Relaxed structures from a DFT study of Ge on Cu's site at the extrinsic stacking fault on (111) in Cu (Fm-3m)

They can include metastable forms and reference structures, such as a clean host or a free molecule. Learned potentials proposed many of the starting structures, and made any amorphous part.

A guest at one site (Cu155Ge), relaxed in r2SCAN:
156
Lattice="7.5852 -4.3793 0 0 8.7586 0 0 0 26.8477" pbc="T T T"
Cu 5.057 -2.92 2.056
Cu 1.264 -0.73 2.055
Cu 3.793 -0.73 2.055
Cu 6.321 -0.73 2.055
Cu 0 1.46 2.055
Cu 2.528 1.46 2.054
Cu 5.057 1.46 2.055
Cu 1.264 3.65 2.055
Cu 3.793 3.65 2.055
Cu 6.321 3.649 2.055
Cu 0 5.839 2.056
Cu 2.528 5.839 2.055
Cu 6.321 -3.65 4.117
Cu 2.528 -1.46 4.116
Cu 5.057 -1.46 4.117
Cu 1.265 0.73 4.116
Cu 3.792 0.73 4.116
Cu 6.321 0.73 4.117
Cu 0 2.92 4.116
Cu 2.528 2.919 4.116
Cu 5.057 2.92 4.116
Cu 1.264 5.109 4.117
Cu 3.792 5.109 4.117
Cu 0 7.299 4.117
Cu 3.792 -2.19 6.179
Cu 6.321 -2.189 6.179
Cu 0.002 0.001 6.178
Cu 2.528 0 6.178
Cu 5.055 0.001 6.178
Cu 1.264 2.19 6.178
Cu 3.793 2.19 6.178
Cu 6.321 2.19 6.179
Cu 0 4.379 6.179
Cu 2.528 4.378 6.178
Cu 5.057 4.379 6.179
Cu 1.264 6.569 6.179
Cu 5.057 -2.92 8.241
Cu 7.584 -2.918 8.24
Cu 3.792 -0.732 8.24
Cu 6.317 -0.728 8.237
Cu 2.528 1.46 8.237
Cu 5.058 1.461 8.24
Cu 1.262 3.65 8.24
Cu 3.795 3.65 8.24
Cu 6.325 3.652 8.237
Cu 0 5.839 8.241
Cu 2.528 5.835 8.237
Cu 1.265 8.027 8.24
Cu 5.059 -1.462 10.313
Cu 7.577 -1.455 10.302
Cu 1.253 0.724 10.295
Cu 3.804 0.724 10.295
Cu 6.324 0.729 10.313
Cu 2.528 2.932 10.295
Cu 5.065 2.924 10.302
Cu 7.583 2.918 10.313
Cu 1.264 5.112 10.313
Cu 3.793 5.112 10.313
Cu 6.318 5.108 10.313
Cu 2.528 7.289 10.302
Cu 5.057 -2.92 12.387
Cu 7.565 -2.92 12.387
Cu 3.802 -0.747 12.387
Cu 6.321 -0.73 12.387
Ge 2.528 1.46 12.387
Cu 5.077 1.46 12.387
Cu 6.321 3.649 12.387
Cu 1.254 3.667 12.387
Cu 3.802 3.667 12.387
Cu 0 5.839 12.387
Cu 2.528 5.839 12.387
Cu 1.254 8.012 12.387
Cu 6.318 -2.189 14.46
Cu 2.528 -0.013 14.478
Cu 5.065 -0.005 14.471
Cu 7.583 0.002 14.46
Cu 1.253 2.196 14.478
Cu 3.804 2.196 14.478
Cu 6.324 2.191 14.46
Cu 2.528 4.389 14.471
Cu 5.059 4.381 14.46
Cu 7.577 4.375 14.471
Cu 1.264 6.566 14.46
Cu 3.793 6.566 14.46
Cu 5.057 -2.92 16.532
Cu 7.584 -2.921 16.533
Cu 3.795 -0.73 16.533
Cu 6.325 -0.732 16.536
Cu 2.528 1.46 16.536
Cu 5.058 1.458 16.533
Cu 6.317 3.647 16.536
Cu 1.265 3.652 16.533
Cu 3.792 3.652 16.533
Cu 0 5.839 16.532
Cu 2.528 5.843 16.536
Cu 1.262 8.028 16.533
Cu 6.321 -3.65 18.594
Cu 2.528 -1.458 18.595
Cu 5.057 -1.46 18.594
Cu 1.264 0.73 18.595
Cu 3.793 0.73 18.595
Cu 6.321 0.73 18.594
Cu 0.002 2.919 18.595
Cu 2.528 2.92 18.595
Cu 5.055 2.919 18.595
Cu 1.264 5.109 18.594
Cu 3.792 5.109 18.594
Cu 0 7.299 18.594
Cu 3.792 -2.19 20.656
Cu 6.321 -2.189 20.656
Cu 0 0 20.657
Cu 2.528 0 20.657
Cu 5.057 0 20.657
Cu 1.265 2.189 20.657
Cu 3.792 2.189 20.657
Cu 6.321 2.19 20.656
Cu 0 4.379 20.656
Cu 2.528 4.38 20.657
Cu 5.057 4.379 20.656
Cu 1.264 6.569 20.656
Cu 5.057 -2.92 22.717
Cu 1.264 -0.73 22.718
Cu 3.793 -0.73 22.718
Cu 6.321 -0.73 22.718
Cu 0 1.46 22.718
Cu 2.528 1.46 22.719
Cu 5.057 1.46 22.718
Cu 1.264 3.649 22.718
Cu 3.793 3.649 22.718
Cu 6.321 3.649 22.718
Cu 0 5.839 22.717
Cu 2.528 5.839 22.718
Cu 6.321 -3.649 24.78
Cu 2.528 -1.46 24.78
Cu 5.057 -1.46 24.78
Cu 1.264 0.73 24.78
Cu 3.793 0.73 24.78
Cu 6.321 0.73 24.78
Cu 0 2.92 24.78
Cu 2.528 2.92 24.78
Cu 5.057 2.92 24.78
Cu 1.264 5.109 24.78
Cu 3.793 5.109 24.78
Cu 0 7.299 24.78
Cu 3.793 -2.19 26.841
Cu 6.321 -2.19 26.841
Cu 0 0 26.841
Cu 2.528 0 26.841
Cu 5.057 0 26.841
Cu 1.264 2.19 26.841
Cu 3.793 2.19 26.841
Cu 6.321 2.19 26.841
Cu 0 4.379 26.841
Cu 2.528 4.38 26.841
Cu 5.057 4.379 26.841
Cu 1.264 6.569 26.841

A guest at one site (Cu155Ge), relaxed in r2SCAN:
156
Lattice="7.5852 -4.3793 0 0 8.7586 0 0 0 26.8477" pbc="T T T"
Cu 5.057 -2.919 2.052
Cu 1.264 -0.73 2.051
Cu 3.793 -0.73 2.053
Cu 6.321 -0.73 2.052
Cu 0 1.46 2.051
Cu 2.528 1.46 2.051
Cu 5.057 1.46 2.052
Cu 1.264 3.65 2.053
Cu 3.793 3.649 2.052
Cu 6.321 3.649 2.053
Cu 0 5.839 2.052
Cu 2.528 5.839 2.052
Cu 6.322 -3.649 4.114
Cu 2.527 -1.459 4.114
Cu 5.057 -1.46 4.115
Cu 1.264 0.73 4.11
Cu 3.792 0.731 4.114
Cu 6.321 0.73 4.114
Cu 0 2.918 4.114
Cu 2.528 2.918 4.114
Cu 5.057 2.92 4.115
Cu 1.264 5.109 4.115
Cu 3.793 5.109 4.114
Cu 0.001 7.299 4.114
Cu 6.318 -2.188 6.178
Cu 0 0 6.175
Cu 2.528 0 6.175
Cu 5.057 0.002 6.175
Cu 7.583 -0.001 6.175
Cu 1.264 2.189 6.175
Cu 3.795 2.191 6.178
Cu 6.323 2.189 6.175
Cu 2.53 4.378 6.175
Cu 5.057 4.381 6.175
Cu 1.264 6.566 6.178
Cu 3.791 6.568 6.175
Cu 7.574 -2.913 8.231
Cu 3.803 -0.736 8.235
Cu 6.319 -0.728 8.242
Cu 2.539 1.466 8.231
Cu 5.06 1.46 8.242
Cu 7.584 1.457 8.242
Cu 6.311 3.644 8.235
Cu 1.264 3.661 8.235
Cu 3.794 3.652 8.242
Cu 2.53 5.837 8.242
Cu 5.054 5.839 8.242
Cu 1.264 8.016 8.231
Cu 5.061 -1.462 10.32
Cu 7.577 -1.441 10.32
Ge 1.264 0.73 10.32
Cu 3.813 0.727 10.32
Cu 6.321 0.73 10.32
Cu 2.536 2.939 10.32
Cu 5.052 2.917 10.32
Cu 7.572 2.903 10.32
Cu 1.264 5.114 10.32
Cu 3.793 5.109 10.32
Cu 6.3 5.106 10.32
Cu 2.541 7.282 10.32
Cu 7.574 -2.913 12.406
Cu 3.803 -0.736 12.401
Cu 6.32 -0.728 12.396
Cu 2.539 1.466 12.406
Cu 5.059 1.46 12.396
Cu 7.584 1.457 12.396
Cu 6.311 3.643 12.401
Cu 1.264 3.661 12.401
Cu 3.794 3.652 12.396
Cu 2.53 5.837 12.396
Cu 5.054 5.839 12.396
Cu 1.264 8.016 12.406
Cu 6.318 -2.188 14.465
Cu 0 0 14.465
Cu 2.528 0 14.465
Cu 5.057 0.002 14.466
Cu 7.584 -0.001 14.466
Cu 1.264 2.189 14.465
Cu 3.795 2.191 14.465
Cu 6.323 2.189 14.466
Cu 2.53 4.378 14.466
Cu 5.057 4.381 14.466
Cu 1.264 6.566 14.465
Cu 3.791 6.568 14.466
Cu 5.057 -2.919 16.533
Cu 1.264 -0.731 16.531
Cu 3.792 -0.73 16.531
Cu 6.32 -0.73 16.533
Cu -0.001 1.46 16.531
Cu 2.529 1.46 16.531
Cu 5.057 1.46 16.533
Cu 1.264 3.649 16.531
Cu 3.793 3.649 16.533
Cu 6.322 3.65 16.531
Cu 0 5.839 16.533
Cu 2.528 5.839 16.533
Cu 6.321 -3.649 18.593
Cu 2.528 -1.46 18.593
Cu 5.056 -1.459 18.593
Cu 1.264 0.73 18.59
Cu 3.792 0.73 18.593
Cu 6.321 0.73 18.593
Cu 0 2.919 18.593
Cu 2.528 2.919 18.593
Cu 5.058 2.92 18.593
Cu 1.264 5.108 18.593
Cu 3.793 5.109 18.593
Cu 0 7.299 18.593
Cu 3.793 -2.19 20.655
Cu 6.321 -2.189 20.653
Cu 0 0 20.653
Cu 2.528 0 20.653
Cu 5.057 0 20.655
Cu 1.264 2.189 20.653
Cu 3.793 2.19 20.653
Cu 6.321 2.19 20.655
Cu 0 4.379 20.655
Cu 2.528 4.379 20.655
Cu 5.057 4.379 20.655
Cu 1.264 6.569 20.653
Cu 5.057 -2.919 22.715
Cu 1.264 -0.73 22.715
Cu 3.792 -0.73 22.715
Cu 6.321 -0.73 22.715
Cu 0 1.46 22.715
Cu 2.529 1.46 22.715
Cu 5.057 1.46 22.715
Cu 1.264 3.649 22.715
Cu 3.793 3.649 22.715
Cu 6.321 3.65 22.715
Cu 0 5.839 22.715
Cu 2.528 5.839 22.715
Cu 6.321 -3.649 24.777
Cu 2.528 -1.46 24.777
Cu 5.057 -1.46 24.776
Cu 1.264 0.73 24.776
Cu 3.793 0.73 24.777
Cu 6.321 0.73 24.776
Cu 0 2.919 24.777
Cu 2.528 2.919 24.777
Cu 5.057 2.92 24.776
Cu 1.264 5.109 24.776
Cu 3.793 5.109 24.776
Cu 0 7.299 24.777
Cu 3.793 -2.19 26.838
Cu 6.32 -2.189 26.838
Cu 0 0 26.838
Cu 2.528 0 26.838
Cu 5.057 0 26.838
Cu 1.264 2.19 26.838
Cu 3.793 2.19 26.838
Cu 6.321 2.189 26.838
Cu 0 4.379 26.838
Cu 2.529 4.379 26.838
Cu 5.057 4.379 26.838
Cu 1.264 6.568 26.838

A guest at one site (Cu155Ge), relaxed in r2SCAN:
156
Lattice="7.5852 -4.3793 0 0 8.7586 0 0 0 26.8477" pbc="T T T"
Cu 5.057 -2.92 2.049
Cu 1.265 -0.73 2.048
Cu 3.792 -0.73 2.048
Cu 0 1.46 2.048
Cu 2.528 1.46 2.044
Cu 5.056 1.46 2.048
Cu 1.264 3.649 2.048
Cu 3.793 3.649 2.048
Cu 0 5.839 2.049
Cu 6.32 -0.729 2.051
Cu 6.322 3.65 2.051
Cu 2.528 5.838 2.051
Cu 6.321 -3.647 4.112
Cu 5.055 -1.461 4.112
Cu 7.582 -1.458 4.112
Cu 1.265 0.73 4.107
Cu 3.792 0.73 4.107
Cu 6.321 0.732 4.112
Cu 2.528 2.919 4.107
Cu 5.06 2.921 4.112
Cu 1.262 5.108 4.112
Cu 3.795 5.108 4.112
Cu 0.002 7.297 4.112
Cu 2.528 7.295 4.112
Cu 6.318 -2.189 6.181
Cu 2.528 -0.013 6.163
Cu 5.065 -0.005 6.169
Cu 7.583 0.002 6.181
Cu 1.253 2.196 6.163
Cu 3.804 2.196 6.163
Cu 6.324 2.191 6.181
Cu 2.528 4.389 6.169
Cu 5.059 4.381 6.181
Cu 7.577 4.375 6.169
Cu 1.264 6.566 6.181
Cu 3.793 6.566 6.181
Cu 5.057 -2.92 8.251
Cu 7.565 -2.92 8.251
Cu 3.803 -0.747 8.251
Cu 6.321 -0.73 8.251
Ge 2.528 1.46 8.257
Cu 5.077 1.46 8.251
Cu 6.321 3.649 8.251
Cu 1.254 3.667 8.251
Cu 3.803 3.667 8.251
Cu 0 5.839 8.251
Cu 2.528 5.839 8.251
Cu 1.254 8.011 8.251
Cu 5.059 -1.461 10.327
Cu 7.577 -1.455 10.339
Cu 1.253 0.723 10.345
Cu 3.804 0.723 10.345
Cu 6.323 0.729 10.327
Cu 2.528 2.933 10.345
Cu 5.065 2.924 10.339
Cu 7.583 2.918 10.327
Cu 1.264 5.112 10.327
Cu 3.793 5.112 10.327
Cu 6.318 5.108 10.327
Cu 2.528 7.289 10.339
Cu 5.057 -2.92 12.397
Cu 7.584 -2.918 12.398
Cu 3.792 -0.732 12.398
Cu 6.317 -0.728 12.401
Cu 2.528 1.46 12.401
Cu 5.058 1.461 12.398
Cu 1.262 3.65 12.398
Cu 3.795 3.65 12.398
Cu 6.325 3.652 12.401
Cu 0 5.839 12.397
Cu 2.528 5.834 12.401
Cu 1.265 8.027 12.398
Cu 3.792 -2.19 14.463
Cu 6.321 -2.189 14.463
Cu 0.002 0.001 14.464
Cu 2.528 0 14.464
Cu 5.055 0.001 14.464
Cu 1.264 2.19 14.464
Cu 3.793 2.19 14.464
Cu 6.321 2.19 14.463
Cu -0.001 4.379 14.463
Cu 2.528 4.377 14.464
Cu 5.057 4.379 14.463
Cu 1.264 6.568 14.463
Cu 5.057 -2.92 16.53
Cu 1.264 -0.73 16.53
Cu 3.792 -0.73 16.53
Cu 6.32 -0.729 16.53
Cu 0 1.46 16.53
Cu 2.528 1.46 16.528
Cu 5.057 1.46 16.53
Cu 1.264 3.649 16.53
Cu 3.793 3.649 16.53
Cu 6.322 3.65 16.53
Cu 0 5.839 16.53
Cu 2.528 5.838 16.53
Cu 6.321 -3.65 18.591
Cu 2.528 -1.46 18.589
Cu 5.057 -1.46 18.591
Cu 1.264 0.73 18.589
Cu 3.792 0.73 18.589
Cu 6.321 0.73 18.591
Cu -0.001 2.92 18.589
Cu 2.528 2.919 18.589
Cu 5.057 2.92 18.589
Cu 1.264 5.109 18.591
Cu 3.792 5.109 18.591
Cu 0 7.299 18.591
Cu 3.792 -2.19 20.651
Cu 6.321 -2.189 20.651
Cu 0 0 20.651
Cu 2.528 0 20.651
Cu 5.057 0 20.651
Cu 1.264 2.19 20.651
Cu 3.793 2.19 20.651
Cu 6.321 2.19 20.651
Cu 0 4.379 20.651
Cu 2.528 4.379 20.651
Cu 5.057 4.379 20.651
Cu 1.265 6.569 20.651
Cu 5.057 -2.92 22.711
Cu 1.264 -0.73 22.712
Cu 3.792 -0.73 22.712
Cu 6.321 -0.73 22.712
Cu 0 1.46 22.712
Cu 2.528 1.46 22.711
Cu 5.057 1.46 22.712
Cu 1.264 3.649 22.712
Cu 3.793 3.649 22.712
Cu 6.321 3.65 22.712
Cu 0 5.839 22.711
Cu 2.528 5.839 22.712
Cu 6.321 -3.649 24.774
Cu 2.528 -1.46 24.773
Cu 5.057 -1.46 24.774
Cu 1.265 0.73 24.774
Cu 3.792 0.73 24.774
Cu 6.321 0.73 24.774
Cu -0.001 2.92 24.773
Cu 2.528 2.919 24.774
Cu 5.057 2.92 24.773
Cu 1.264 5.109 24.774
Cu 3.793 5.109 24.774
Cu 0 7.299 24.774
Cu 3.792 -2.19 26.835
Cu 6.321 -2.189 26.835
Cu 0 0 26.835
Cu 2.528 0 26.834
Cu 5.057 0 26.835
Cu 1.264 2.19 26.834
Cu 3.793 2.19 26.834
Cu 6.321 2.19 26.835
Cu -0.001 4.379 26.835
Cu 2.528 4.379 26.835
Cu 5.058 4.379 26.835
Cu 1.265 6.568 26.835

A guest at one site (Cu155Ge), relaxed in r2SCAN:
156
Lattice="7.5852 -4.3793 0 0 8.7586 0 0 0 26.8477" pbc="T T T"
Cu 5.057 -2.92 2.059
Cu 7.565 -2.92 2.059
Cu 3.803 -0.747 2.059
Cu 6.321 -0.73 2.059
Ge 2.528 1.46 2.059
Cu 5.077 1.46 2.059
Cu 6.321 3.649 2.059
Cu 1.254 3.667 2.059
Cu 3.803 3.667 2.059
Cu 0 5.839 2.059
Cu 2.528 5.839 2.059
Cu 1.254 8.011 2.059
Cu 5.059 -1.461 4.13
Cu 7.577 -1.455 4.141
Cu 1.253 0.723 4.149
Cu 3.804 0.723 4.149
Cu 6.323 0.729 4.13
Cu 2.528 2.933 4.149
Cu 5.065 2.924 4.141
Cu 7.583 2.918 4.13
Cu 1.264 5.112 4.13
Cu 3.793 5.112 4.13
Cu 6.318 5.108 4.13
Cu 2.528 7.289 4.141
Cu 3.795 -2.188 6.198
Cu 6.321 -2.192 6.198
Cu 2.528 0 6.204
Cu 5.06 -0.002 6.2
Cu 1.265 2.189 6.204
Cu 3.792 2.189 6.204
Cu 6.321 2.187 6.198
Cu 0.002 4.381 6.198
Cu 2.528 4.383 6.2
Cu 5.055 4.381 6.198
Cu 7.582 4.377 6.2
Cu 1.262 6.57 6.198
Cu 5.057 -2.92 8.26
Cu 1.264 -0.729 8.261
Cu 3.793 -0.729 8.261
Cu 6.322 -0.731 8.258
Cu 0 1.459 8.261
Cu 2.528 1.46 8.266
Cu 5.056 1.459 8.261
Cu 1.265 3.649 8.261
Cu 3.792 3.649 8.261
Cu 6.319 3.649 8.258
Cu 0 5.839 8.26
Cu 2.528 5.841 8.258
Cu 2.528 -1.46 10.327
Cu 5.058 -1.46 10.326
Cu 1.264 0.73 10.328
Cu 3.793 0.73 10.328
Cu 6.321 0.729 10.326
Cu 0 2.919 10.327
Cu 2.528 2.92 10.328
Cu 5.057 2.919 10.327
Cu 7.584 2.92 10.326
Cu 1.265 5.11 10.326
Cu 3.792 5.11 10.326
Cu 6.32 5.108 10.326
Cu 5.057 -2.92 12.391
Cu 1.264 -0.73 12.391
Cu 3.793 -0.73 12.391
Cu 6.321 -0.73 12.391
Cu 0 1.46 12.391
Cu 2.528 1.46 12.393
Cu 5.057 1.46 12.391
Cu 1.264 3.65 12.391
Cu 3.793 3.65 12.391
Cu 6.321 3.649 12.391
Cu 0 5.839 12.391
Cu 2.528 5.839 12.391
Cu 3.792 -2.19 14.456
Cu 6.321 -2.189 14.456
Cu 0 0 14.456
Cu 2.528 -0.001 14.456
Cu 5.057 0 14.456
Cu 1.264 2.19 14.456
Cu 3.793 2.19 14.456
Cu 6.321 2.19 14.456
Cu 0 4.379 14.456
Cu 2.528 4.379 14.456
Cu 5.057 4.379 14.456
Cu 1.265 6.569 14.456
Cu 5.057 -2.92 16.521
Cu 1.264 -0.73 16.522
Cu 3.793 -0.73 16.522
Cu 6.321 -0.73 16.521
Cu 0 1.46 16.522
Cu 2.528 1.46 16.521
Cu 5.057 1.46 16.522
Cu 1.264 3.649 16.522
Cu 3.793 3.649 16.522
Cu 6.321 3.649 16.521
Cu 0 5.839 16.521
Cu 2.528 5.839 16.521
Cu 6.321 -3.649 18.581
Cu 2.528 -1.46 18.581
Cu 5.057 -1.46 18.581
Cu 1.264 0.73 18.581
Cu 3.792 0.73 18.581
Cu 6.321 0.73 18.581
Cu 0 2.92 18.581
Cu 2.528 2.919 18.581
Cu 5.057 2.92 18.581
Cu 1.264 5.109 18.581
Cu 3.793 5.109 18.581
Cu 0 7.299 18.581
Cu 3.792 -2.19 20.643
Cu 6.321 -2.189 20.643
Cu 0 0 20.642
Cu 2.528 0 20.641
Cu 5.057 0 20.642
Cu 1.264 2.19 20.641
Cu 3.793 2.19 20.641
Cu 6.321 2.19 20.643
Cu -0.001 4.379 20.643
Cu 2.528 4.379 20.642
Cu 5.057 4.379 20.643
Cu 1.265 6.568 20.643
Cu 5.057 -2.92 22.704
Cu 1.265 -0.73 22.703
Cu 3.792 -0.73 22.703
Cu 6.32 -0.729 22.705
Cu 0 1.46 22.703
Cu 2.528 1.46 22.698
Cu 5.056 1.46 22.703
Cu 1.264 3.649 22.703
Cu 3.793 3.649 22.703
Cu 6.322 3.65 22.705
Cu 0 5.839 22.704
Cu 2.528 5.837 22.705
Cu 6.321 -3.647 24.767
Cu 5.055 -1.461 24.767
Cu 7.582 -1.458 24.766
Cu 1.265 0.73 24.761
Cu 3.792 0.73 24.761
Cu 6.321 0.732 24.767
Cu 2.528 2.919 24.761
Cu 5.06 2.921 24.766
Cu 1.262 5.108 24.767
Cu 3.795 5.108 24.767
Cu 0.002 7.298 24.767
Cu 2.528 7.295 24.766
Cu 6.318 -2.189 26.835
Cu 2.528 -0.013 26.816
Cu 5.065 -0.005 26.824
Cu 7.583 0.002 26.835
Cu 1.253 2.196 26.816
Cu 3.804 2.196 26.816
Cu 6.324 2.19 26.835
Cu 2.528 4.389 26.824
Cu 5.059 4.381 26.835
Cu 7.577 4.375 26.824
Cu 1.264 6.566 26.835
Cu 3.793 6.566 26.835

A guest at one site (Cu155Ge), relaxed in r2SCAN:
156
Lattice="7.5852 -4.3793 0 0 8.7586 0 0 0 26.8477" pbc="T T T"
Cu 5.049 -2.915 2.078
Cu 1.275 -0.736 2.085
Cu 3.795 -0.731 2.067
Cu 6.32 -0.727 2.067
Cu 0 1.473 2.085
Cu 2.537 1.465 2.078
Cu 5.055 1.458 2.067
Cu 3.79 3.649 2.067
Cu 6.31 3.643 2.085
Cu 1.265 3.652 2.067
Cu 0 5.83 2.078
Cu 2.53 5.837 2.067
Cu 6.321 -3.65 4.14
Cu 2.532 -1.462 4.135
Cu 5.059 -1.459 4.134
Cu 1.264 0.73 4.14
Cu 3.793 0.727 4.134
Cu 6.319 0.731 4.134
Cu 0 2.923 4.135
Cu 2.526 2.921 4.134
Cu 5.053 2.918 4.135
Cu 1.266 5.111 4.134
Cu 3.793 5.107 4.134
Cu 0 7.299 4.14
Cu 3.794 -2.19 6.196
Cu 6.322 -2.19 6.198
Cu 0 0 6.203
Cu 2.528 -0.001 6.198
Cu 5.057 0 6.197
Cu 1.263 2.19 6.198
Cu 3.791 2.189 6.196
Cu 6.32 2.19 6.198
Cu 0 4.381 6.196
Cu 2.528 4.379 6.197
Cu 5.057 4.379 6.198
Cu 1.265 6.57 6.198
Cu 5.057 -2.92 8.258
Cu 1.264 -0.73 8.259
Cu 3.793 -0.731 8.257
Cu 6.321 -0.729 8.257
Cu 0 1.46 8.259
Cu 2.528 1.46 8.258
Cu 5.056 1.46 8.257
Cu 3.792 3.649 8.257
Cu 6.321 3.649 8.259
Cu 1.264 3.65 8.257
Cu 0 5.839 8.258
Cu 2.529 5.839 8.257
Cu 6.321 -3.65 10.324
Cu 2.529 -1.46 10.324
Cu 5.057 -1.46 10.324
Cu 1.264 0.73 10.324
Cu 3.793 0.73 10.324
Cu 6.321 0.73 10.324
Cu 0 2.921 10.324
Cu 2.528 2.92 10.324
Cu 5.056 2.919 10.324
Cu 1.264 5.109 10.324
Cu 3.793 5.109 10.324
Cu 0 7.299 10.324
Cu 5.057 -2.919 12.388
Cu 1.264 -0.73 12.389
Cu 3.793 -0.73 12.388
Cu 6.321 -0.73 12.388
Cu 0 1.46 12.389
Cu 2.529 1.46 12.388
Cu 5.056 1.46 12.388
Cu 1.264 3.65 12.388
Cu 3.792 3.649 12.388
Cu 6.321 3.649 12.389
Cu 0 5.839 12.388
Cu 2.529 5.839 12.388
Cu 3.792 -2.189 14.452
Cu 6.321 -2.19 14.452
Cu 0 0 14.452
Cu 2.529 0 14.452
Cu 5.057 0 14.452
Cu 1.265 2.19 14.452
Cu 3.793 2.19 14.452
Cu 6.321 2.189 14.452
Cu 0 4.379 14.452
Cu 2.528 4.379 14.452
Cu 5.057 4.38 14.452
Cu 1.264 6.569 14.452
Cu 5.056 -2.919 16.518
Cu 1.264 -0.73 16.518
Cu 3.793 -0.73 16.518
Cu 6.321 -0.73 16.518
Cu 0 1.46 16.518
Cu 2.529 1.46 16.518
Cu 5.057 1.46 16.518
Cu 1.264 3.649 16.518
Cu 3.792 3.65 16.518
Cu 6.321 3.65 16.518
Cu 0 5.838 16.518
Cu 2.528 5.839 16.518
Cu 6.321 -3.649 18.577
Cu 2.528 -1.46 18.578
Cu 5.056 -1.46 18.579
Cu 1.264 0.73 18.577
Cu 3.793 0.731 18.579
Cu 6.321 0.729 18.579
Cu 0 2.919 18.578
Cu 2.529 2.919 18.579
Cu 5.057 2.92 18.578
Cu 1.264 5.109 18.579
Cu 3.792 5.11 18.579
Cu 0 7.298 18.577
Cu 3.791 -2.189 20.642
Cu 6.32 -2.19 20.639
Cu 0 0 20.634
Cu 2.528 0.001 20.639
Cu 5.057 0 20.64
Cu 1.265 2.189 20.639
Cu 3.794 2.19 20.642
Cu 6.322 2.19 20.639
Cu 0 4.378 20.642
Cu 2.528 4.379 20.64
Cu 5.057 4.38 20.639
Cu 1.263 6.569 20.639
Cu 5.053 -2.918 22.701
Cu 1.264 -0.73 22.697
Cu 3.793 -0.727 22.703
Cu 6.319 -0.731 22.703
Cu 0 1.459 22.697
Cu 2.532 1.462 22.701
Cu 5.059 1.459 22.703
Cu 1.266 3.648 22.703
Cu 6.321 3.65 22.697
Cu 3.793 3.652 22.703
Cu 0 5.835 22.701
Cu 2.526 5.838 22.703
Cu 6.31 -3.643 24.752
Cu 2.537 -1.465 24.76
Cu 5.055 -1.458 24.771
Cu 1.276 0.736 24.752
Cu 3.795 0.731 24.771
Cu 6.32 0.727 24.771
Cu 0 2.929 24.76
Cu 2.53 2.921 24.771
Cu 5.049 2.915 24.76
Cu 1.265 5.106 24.771
Cu 3.79 5.11 24.771
Cu 0 7.286 24.752
Cu 3.793 -2.19 26.842
Cu 6.311 -2.172 26.842
Ge 0 0 26.842
Cu 2.549 0 26.842
Cu 5.057 0 26.843
Cu 1.274 2.207 26.842
Cu 3.793 2.19 26.842
Cu 6.311 2.172 26.842
Cu 0 4.379 26.842
Cu 2.528 4.379 26.843
Cu 5.037 4.379 26.842
Cu 1.274 6.551 26.842
